Relaxed structures: P2/c GdTaO4(11-1) on P21/c HfO2(11-1)

1 cell of GdTaO4(11-1) on 1 of HfO2(11-1), with [101] along [101]; the film is strained by −3.1% and −3.7% in the plane and +3.2% along its normal. The learned potential PET-MAD placed the film on the substrate, for up to three pairs of terminations. DFT then relaxed up to 6 Å on each side of the interface, with the rest of the substrate held and the rest of the film rigid, and the same atoms of each slab alone.

The strained slab of P2/c GdTaO4(11-1) alone (12 Gd, 48 O and 12 Ta atoms), relaxed in r2SCAN+rVV10:
72
Lattice="6.7011 0 0 3.2166 6.506 0 0 0 32" pbc="T T F"
O 6.977 2.942 6.673
O 4.803 0.19 6.895
O 3.344 2.542 6.989
O 5.325 6.272 7.354
Gd 6.779 0.645 7.784
Ta 8.36 3.588 7.76
Gd 5.094 4.015 7.824
O 3.031 4.927 7.779
Ta 3.506 0.896 7.938
O 7.117 4.527 8.796
O 1.735 2.04 8.853
O 5.169 1.957 8.906
O 3.529 0.447 9.944
O 6.814 0.239 10.12
O 4.731 4.436 10.117
Ta 5.166 1.431 10.845
O 2.141 3.951 10.829
Gd 6.791 4.877 11.041
Gd 1.849 1.711 11.146
O 6.504 2.632 11.306
Ta 3.461 5.156 11.284
O 3.897 2.197 11.978
O 8.515 6.328 11.998
O 5.125 6.149 12.182
O 3.519 4.669 13.246
O 6.845 4.525 13.431
O 1.541 2.155 13.459
O 5.616 1.719 14.12
Ta 5.173 5.691 14.141
Gd 3.58 2.619 14.314
Gd 8.549 5.997 14.392
O 3.297 0.391 14.586
Ta 6.956 2.926 14.565
O 3.888 6.461 15.247
O 5.284 4.091 15.275
O 8.609 3.946 15.46
O 7.004 2.466 16.525
O 3.628 2.322 16.709
O 8.242 6.459 16.738
Ta 1.956 3.488 17.419
O 5.616 6.022 17.398
Gd 0.363 0.416 17.593
Gd 5.333 3.794 17.67
Ta 3.739 0.723 17.843
O 3.297 4.694 17.865
O 7.372 4.258 18.525
O 2.068 1.888 18.554
O 5.393 1.744 18.738
O 3.787 0.264 19.803
O 0.411 0.119 19.987
O 5.025 4.256 20.016
Ta 5.452 1.289 20.698
O 2.393 3.802 20.66
Gd 7.059 4.719 20.825
Gd 2.117 1.56 20.938
O 6.781 2.491 21.136
Ta 3.733 5.003 21.126
O 4.163 2.018 21.83
O 8.787 6.204 21.837
O 5.375 6 22.026
O 7.193 4.428 23.099
O 3.724 4.494 23.06
O 1.814 1.921 23.156
Ta 5.403 5.569 24.029
O 5.867 1.535 24.13
Gd 3.822 2.437 24.103
Gd 8.832 5.838 24.144
Ta 7.258 2.868 24.17
O 3.595 0.191 24.603
O 5.556 3.902 24.946
O 4.077 6.264 25.047
O 1.93 3.497 25.273
